Relaxed surfaces of BaSnPoO6 (P312)

Miller indices refer to the conventional cell with roughly a = 5.5 Å, c = 5.7 Å. A slab's termination, or an adsorbate's site, needn't be the most stable one. Unless it was free, the lattice is the bulk crystal's, which may come from another functional.

A (0001) slab (6 Ba, 36 O, 6 Po and 6 Sn atoms), relaxed in r2SCAN+rVV10:
54
Lattice="5.4763 0 0 0 9.4852 0 0 0 32.9979" pbc="T T F"
Ba 0.079 9.455 8.347
O 1.649 2.764 9.528
O 1.58 6.739 9.502
O 2.202 0.01 9.568
O 4.438 1.75 9.643
O 4.806 4.759 9.604
O 4.418 7.713 9.628
Sn 0.016 3.188 10.723
Po 0.007 6.296 10.711
Po 2.729 1.608 10.79
Sn 2.72 7.875 10.786
O 3.341 0.02 11.931
O 1.042 1.813 11.93
O 3.786 2.944 11.903
O 0.716 4.756 11.878
O 3.813 6.535 11.899
O 1.013 7.647 11.923
Ba 2.738 4.76 13.629
Ba 5.475 9.469 13.635
O 2.094 0.015 15.343
O 4.423 1.801 15.34
O 1.713 2.923 15.338
O 4.837 4.758 15.339
O 1.67 6.556 15.343
O 4.432 7.66 15.346
Po 2.743 1.581 16.495
Sn 0.007 3.162 16.492
Po 5.472 6.324 16.503
Sn 2.731 7.905 16.506
O 3.377 0.016 17.659
O 1.068 1.814 17.655
O 3.782 2.918 17.652
O 0.645 4.758 17.655
O 3.792 6.543 17.658
O 1.025 7.666 17.66
Ba 0 0.017 19.369
Ba 2.739 4.726 19.363
O 2.023 0.013 21.12
O 4.401 1.792 21.099
O 1.725 2.904 21.074
O 4.874 4.763 21.067
O 1.696 6.555 21.068
O 4.428 7.686 21.094
Sn 0.018 3.132 22.212
Po 0.009 6.351 22.208
Po 2.731 1.553 22.287
Sn 2.722 7.931 22.275
O 3.408 0.016 23.394
O 3.797 2.971 23.37
O 0.536 4.752 23.429
O 3.777 6.492 23.355
O 1.158 1.996 23.496
O 1.089 7.506 23.47
Ba 2.659 4.713 24.651

A (2-1-12) slab (6 Ba, 36 O, 6 Po and 6 Sn atoms), relaxed in r2SCAN+rVV10:
54
Lattice="7.928 0 0 0 9.4852 0 0 0 28.2278" pbc="T T F"
O 0.082 0.017 8.09
O 2.12 7.423 8.829
O 2.21 2.151 9.013
Ba 3.96 0.27 9.338
Sn 0.425 1.581 9.42
Po 0.342 7.966 9.389
O 6.229 7.733 9.522
O 6.29 1.761 9.592
O 5.644 4.692 9.856
O 0.255 6.424 10.733
O 0.749 9.445 10.689
O 0.26 3.085 10.83
Ba 2.408 4.649 10.789
Po 6.173 3.17 11.109
Sn 6.129 6.307 11.054
O 4.193 2.754 11.462
O 4.135 6.623 11.515
O 3.99 9.458 11.886
O 6.424 4.747 12.369
O 6.344 1.875 12.708
O 6.303 7.631 12.66
Po 4.328 7.878 13.142
Sn 4.355 1.548 13.171
Ba 0.252 9.472 13.309
O 2.333 1.732 13.606
O 2.332 7.725 13.58
O 2 4.683 13.794
O 4.761 9.426 14.433
O 4.429 2.982 14.648
O 4.428 6.475 14.622
Ba 6.51 4.729 14.919
Po 2.433 3.136 15.086
Sn 2.407 6.29 15.057
O 0.417 6.617 15.52
O 0.458 2.889 15.567
O 0.337 0.005 15.859
O 2.772 4.716 16.342
O 2.627 1.88 16.713
O 2.569 7.497 16.766
Po 0.588 7.913 17.118
Sn 0.633 1.564 17.173
O 6.501 7.828 17.398
Ba 4.354 9.392 17.439
O 6.507 1.682 17.495
O 6.012 4.702 17.539
O 1.118 9.435 18.371
O 0.472 6.504 18.636
O 0.533 2.99 18.705
Po 6.42 3.223 18.839
Sn 6.336 6.324 18.808
Ba 2.801 5.013 18.889
O 4.552 6.894 19.215
O 4.642 2.68 19.399
O 6.68 4.759 20.138

A (0001) slab (8 Ba, 48 O, 8 Po and 8 Sn atoms), relaxed in r2SCAN+rVV10 with the first 22 atoms held:
72
Lattice="5.4763 0 0 0 9.4852 0 0 0 38.7305" pbc="T T F"
Po 2.738 1.581 16.499
Sn 0 3.162 16.499
Po 0 6.323 16.499
Sn 2.738 7.904 16.499
O 3.381 0.015 17.656
O 1.061 1.807 17.656
O 3.773 2.92 17.656
O 0.642 4.758 17.656
O 3.799 6.55 17.656
O 1.035 7.663 17.656
Ba 0 0 19.365
Ba 2.738 4.743 19.365
O 2.096 0.015 21.074
O 4.415 1.807 21.074
O 1.704 2.92 21.074
O 4.834 4.758 21.074
O 1.677 6.55 21.074
O 4.442 7.663 21.074
Po 2.738 1.581 22.232
Sn 0 3.162 22.232
Po 0 6.323 22.232
Sn 2.738 7.904 22.232
Ba 0.08 9.453 8.347
O 1.65 2.764 9.528
O 1.578 6.739 9.504
O 2.201 0.009 9.569
O 4.438 1.749 9.643
O 4.806 4.76 9.606
O 4.417 7.713 9.631
Sn 0.016 3.189 10.723
Po 0.006 6.296 10.714
Po 2.73 1.608 10.789
Sn 2.719 7.875 10.788
O 3.339 0.021 11.932
O 1.043 1.815 11.93
O 3.787 2.943 11.903
O 0.715 4.755 11.88
O 3.811 6.534 11.9
O 1.012 7.647 11.926
Ba 2.739 4.751 13.629
Ba 5.474 9.478 13.635
O 2.093 0.016 15.342
O 4.419 1.803 15.343
O 1.708 2.923 15.344
O 4.837 4.758 15.34
O 1.674 6.554 15.339
O 4.437 7.66 15.34
O 3.377 0.015 23.39
O 1.065 1.812 23.391
O 3.777 2.917 23.391
O 0.645 4.758 23.389
O 3.796 6.546 23.387
O 1.03 7.666 23.387
Ba 5.476 0.008 25.101
Ba 2.74 4.735 25.096
O 4.403 1.791 26.83
O 1.727 2.905 26.805
O 4.875 4.764 26.799
O 1.695 6.557 26.8
O 4.427 7.685 26.827
O 2.023 0.013 26.851
Sn 0.019 3.133 27.942
Po 0.008 6.35 27.942
Po 2.733 1.553 28.017
Sn 2.722 7.931 28.008
O 3.409 0.017 29.125
O 3.798 2.971 29.1
O 3.776 6.492 29.088
O 1.16 1.997 29.226
O 0.537 4.752 29.162
O 1.088 7.507 29.203
Ba 2.659 4.711 30.383
